Relaxed surfaces of NaZnSb (P4/nmm)

Miller indices refer to the conventional cell with roughly a = 4.4 Å, c = 7.4 Å. A slab's termination, or an adsorbate's site, needn't be the most stable one. Unless it was free, the lattice is the bulk crystal's, which may come from another functional.

A (001) slab (4 Na, 4 Sb and 4 Zn atoms), relaxed in r2SCAN:
12
Lattice="4.4197 0 0 0 4.4197 0 0 0 27.3754" pbc="T T F"
Na 1.105 1.105 7.533
Sb 3.315 3.315 8.286
Zn 3.315 1.105 9.969
Zn 1.105 3.315 9.969
Sb 1.105 1.105 11.621
Na 3.315 3.315 12.517
Na 1.105 1.105 14.858
Sb 3.315 3.315 15.755
Zn 3.315 1.105 17.407
Zn 1.105 3.315 17.407
Sb 1.105 1.105 19.089
Na 3.315 3.315 19.842

A (103) slab (10 Na, 10 Sb and 10 Zn atoms), relaxed in r2SCAN:
30
Lattice="4.4197 0 0 0 15.2056 0 0 0 25.2767" pbc="T T F"
Sb 1.105 1.867 7.302
Na 3.315 14.79 7.751
Zn 1.105 4.362 8.078
Zn 3.315 2.541 8.807
Sb 3.315 5.396 9.103
Na 1.105 7.499 9.105
Sb 1.105 13.316 9.598
Zn 1.105 0.879 9.89
Na 3.315 11.089 10.026
Na 1.105 3.908 11.148
Zn 3.315 14.103 11.08
Sb 3.315 1.567 11.424
Sb 1.105 9.427 11.659
Na 3.315 6.944 12.017
Zn 1.105 12.189 12.112
Zn 3.315 10.093 13.165
Na 1.105 0.133 13.26
Sb 3.315 12.856 13.618
Sb 1.105 5.51 13.853
Na 3.315 3.169 14.129
Zn 1.105 8.18 14.197
Na 1.105 11.193 15.251
Zn 3.315 6.198 15.387
Sb 3.315 8.966 15.679
Sb 1.105 1.68 16.174
Na 3.315 14.784 16.172
Zn 1.105 4.536 16.47
Zn 3.315 2.715 17.199
Na 1.105 7.492 17.526
Sb 3.315 5.21 17.975
